Relaxed point defects in ScTbAl4 (R-3m)

Each is one defect in a periodic cell, named by the atoms that it adds and removes. Nearby atoms may have rearranged, and its site needn't be the most stable one. Unless it was free, the lattice is the bulk crystal's, which may come from another functional.

One interstitial H atom (Al8HSc2Tb2), relaxed in r2SCAN with the lattice free:
13
Lattice="2.7336 4.7096 -0.0078 2.7457 -4.7166 0.0188 5.4574 3.1603 -8.9474" pbc="T T T"
Tb 8.152 4.784 -8.38
Al 8.17 0.06 -6.654
Al 6.785 2.432 -6.714
Al 9.516 2.435 -6.687
Sc 5.48 0.104 -5.019
H 6.341 1.838 -4.908
Al 2.761 1.623 -4.481
Sc 5.432 3.233 -3.949
Al 5.446 -1.501 -2.315
Al 6.825 0.836 -2.28
Al 4.097 0.852 -2.298
Tb 2.712 -1.496 -0.604
Al 5.448 0.06 -0.021
